Relaxed structures: I4/mmm In(101) on Fm-3m Fe3Si(100)

5 cells of In(101) on 3 of Fe3Si(100), with [10-1] along [001]; the film is strained by +1.8% and −2.7% in the plane and +1.1% along its normal. The learned potential PET-MAD placed the film on the substrate, for up to three pairs of terminations. DFT then relaxed up to 6 Å on each side of the interface, with the rest of the substrate held and the rest of the film rigid, and the same atoms of each slab alone.

The interface (Fe45In25Si15), relaxed in r2SCAN+rVV10:
85
Lattice="3.9658 3.9658 0 -7.9316 3.9658 0 0 0 40.32" pbc="T T F"
Si 0 0 7.391
Fe -1.983 1.983 7.391
Fe 1.983 1.983 7.391
Si -3.966 3.966 7.391
Si 0 3.966 7.391
Fe -1.983 5.949 7.391
Fe -3.966 1.983 8.794
Fe 0 1.983 8.794
Fe -5.949 3.966 8.794
Fe -1.983 3.966 8.794
Fe 1.983 3.966 8.794
Fe -3.966 5.949 8.794
Fe 0 0 10.196
Si -1.983 1.983 10.196
Si 1.983 1.983 10.196
Fe -3.966 3.966 10.196
Fe 0 3.966 10.196
Si -1.983 5.949 10.196
Fe -3.966 1.983 11.598
Fe 0 1.983 11.598
Fe -5.949 3.966 11.598
Fe -1.983 3.966 11.598
Fe 1.983 3.966 11.598
Fe -3.966 5.949 11.598
Si 0 0 13
Fe -1.983 1.983 13
Fe 1.983 1.983 13
Si -3.966 3.966 13
Si 0 3.966 13
Fe -1.983 5.949 13
Fe -3.966 1.983 14.402
Fe 0 1.983 14.402
Fe -5.949 3.966 14.402
Fe -1.983 3.966 14.402
Fe 1.983 3.966 14.402
Fe -3.966 5.949 14.402
Fe -0.011 0.01 15.816
Si -1.972 1.972 15.807
Si 1.967 1.999 15.808
Fe -3.962 3.961 15.814
Fe 0.006 3.96 15.822
Si -1.976 5.943 15.809
Fe -3.929 1.974 17.229
Fe -1.974 3.932 17.227
Fe -5.958 3.985 17.201
Fe -3.984 5.956 17.2
Fe -0.008 1.986 17.261
Fe 1.979 3.975 17.258
Fe -1.99 5.956 18.505
Si -3.973 3.975 18.577
Si 0.011 3.955 18.621
Si 3.956 3.968 18.591
Fe -5.925 5.928 18.632
Fe -1.985 1.987 18.72
Fe -5.938 3.852 20.13
Fe -2.01 4.14 20.127
Fe -3.857 5.937 20.133
Fe -0.17 5.978 20.121
Fe 0.091 2.002 20.187
Fe 1.956 3.888 20.19
In -2.259 2.266 21.97
In -5.575 5.554 22.142
In -0.143 0.119 22.221
In -1.982 5.964 22.195
In 0.136 3.838 22.275
In -2.627 2.814 24.921
In -4.96 5.145 25.013
In -0.252 0.418 25.133
In -1.824 5.969 25.099
In 0.543 3.585 25.155
In -0.881 2.224 27.744
In 2.292 3.017 27.744
In -6.433 3.81 27.744
In -3.26 4.603 27.744
In -0.087 5.396 27.744
In 0.987 1.703 30.406
In -4.565 3.29 30.406
In -1.392 4.083 30.406
In 1.78 4.876 30.406
In -3.772 6.462 30.406
In -0.327 0.393 33.129
In -2.706 2.772 33.129
In 0.466 3.566 33.129
In -5.086 5.152 33.129
In -1.913 5.945 33.129

The strained slab of I4/mmm In(101) alone (In25), relaxed in r2SCAN+rVV10:
25
Lattice="3.9658 3.9658 0 -7.9316 3.9658 0 0 0 24" pbc="T T F"
In -2.154 1.149 6.56
In 1.019 1.942 6.56
In -4.533 3.528 6.56
In -1.36 4.322 6.56
In -3.74 6.701 6.56
In -0.368 0.528 9.264
In -2.747 2.908 9.264
In 0.425 3.701 9.264
In -5.127 5.287 9.264
In -1.954 6.081 9.264
In -0.862 2.374 11.981
In 2.31 3.167 11.981
In -6.415 3.96 11.981
In -3.242 4.753 11.981
In -0.069 5.547 11.981
In 1.005 1.854 14.643
In -4.547 3.44 14.643
In -1.374 4.233 14.643
In 1.798 5.026 14.643
In -3.754 6.613 14.643
In -0.309 0.543 17.365
In -2.688 2.923 17.365
In 0.484 3.716 17.365
In -5.068 5.302 17.365
In -1.895 6.095 17.365

The interface (Fe45In25Si15), relaxed in r2SCAN+rVV10:
85
Lattice="3.9658 3.9658 0 -7.9316 3.9658 0 0 0 40.32" pbc="T T F"
Fe -3.966 1.983 7.301
Fe 0 1.983 7.301
Fe -5.949 3.966 7.301
Fe -1.983 3.966 7.301
Fe 1.983 3.966 7.301
Fe -3.966 5.949 7.301
Fe 0 0 8.703
Si -1.983 1.983 8.703
Si 1.983 1.983 8.703
Fe -3.966 3.966 8.703
Fe 0 3.966 8.703
Si -1.983 5.949 8.703
Fe -3.966 1.983 10.105
Fe 0 1.983 10.105
Fe -5.949 3.966 10.105
Fe -1.983 3.966 10.105
Fe 1.983 3.966 10.105
Fe -3.966 5.949 10.105
Si 0 0 11.508
Fe -1.983 1.983 11.508
Fe 1.983 1.983 11.508
Si -3.966 3.966 11.508
Si 0 3.966 11.508
Fe -1.983 5.949 11.508
Fe -3.966 1.983 12.91
Fe 0 1.983 12.91
Fe -5.949 3.966 12.91
Fe -1.983 3.966 12.91
Fe 1.983 3.966 12.91
Fe -3.966 5.949 12.91
Fe 0 0 14.312
Si -1.983 1.983 14.312
Si 1.983 1.983 14.312
Fe -3.966 3.966 14.312
Fe 0 3.966 14.312
Si -1.983 5.949 14.312
Fe -0.003 1.986 15.717
Fe -5.949 3.966 15.713
Fe -1.981 3.963 15.713
Fe 1.981 3.966 15.714
Fe -3.964 5.946 15.717
Fe 0 5.948 15.717
Fe -1.988 1.981 17.107
Fe 1.98 1.985 17.098
Si -3.966 3.955 17.114
Si 0.007 3.978 17.123
Si 3.959 3.963 17.111
Fe -1.977 5.944 17.1
Fe 0.006 1.986 18.525
Fe -5.954 3.952 18.535
Fe -1.983 3.97 18.534
Fe -3.981 5.942 18.53
Fe -3.96 1.985 18.582
Fe 1.986 3.973 18.568
Si -1.939 2.016 19.832
Si -5.964 5.925 19.814
Si -2.018 5.935 19.815
Fe -7.912 3.96 19.925
Fe -3.973 3.993 19.941
Fe -0.009 3.947 19.956
In -4.122 2.096 22.122
In 2.148 3.757 22.141
In -6.471 4.495 22.309
In -0.998 2.922 22.424
In -3.357 5.352 22.363
In 0.335 1.889 25.039
In -5.219 3.462 25.02
In 1.112 5.076 24.962
In -4.47 6.688 25.009
In -2.061 4.287 25.082
In -1.07 0.596 27.793
In -3.449 2.976 27.793
In -0.277 3.769 27.793
In -5.829 5.355 27.793
In -2.656 6.149 27.793
In -1.581 2.456 30.455
In 1.591 3.249 30.455
In -7.134 4.042 30.455
In -3.961 4.835 30.455
In -0.788 5.628 30.455
In 0.277 1.938 33.177
In -5.275 3.525 33.177
In -2.102 4.318 33.177
In 1.07 5.111 33.177
In -4.482 6.697 33.177
